Relaxed crystal structures

TeO3 (P42/nmc), relaxed in r2SCAN:
{"group": "P4_2/nmc", "origin": 2, "cell": {"a": 7.259, "c": 7.23}, "sites": [["Te", "8e", 0, 0, 0], ["O", "8g", 0.25, 0.0626, 0.9507], ["O", "8g", 0.25, 0.9479, 0.5667], ["O", "8f", 0.0582, 0.9418, 0.25]]}

TeO3 (R-3m), relaxed in r2SCAN:
{"group": "R-3m", "cell": {"a": 7.126, "c": 39.186}, "sites": [["Te", "3a", 0, 0, 0], ["Te", "18h", 0.8337, 0.1663, 0.0735], ["Te", "9d", 0.5, 0, 0.5], ["O", "18h", 0.8684, 0.1316, 0.0259], ["O", "18h", 0.1309, 0.8691, 0.0833], ["O", "18h", 0.5365, 0.4635, 0.0637], ["O", "18h", 0.7922, 0.2078, 0.12], ["O", "18h", 0.1303, 0.8697, 0.1575]]}
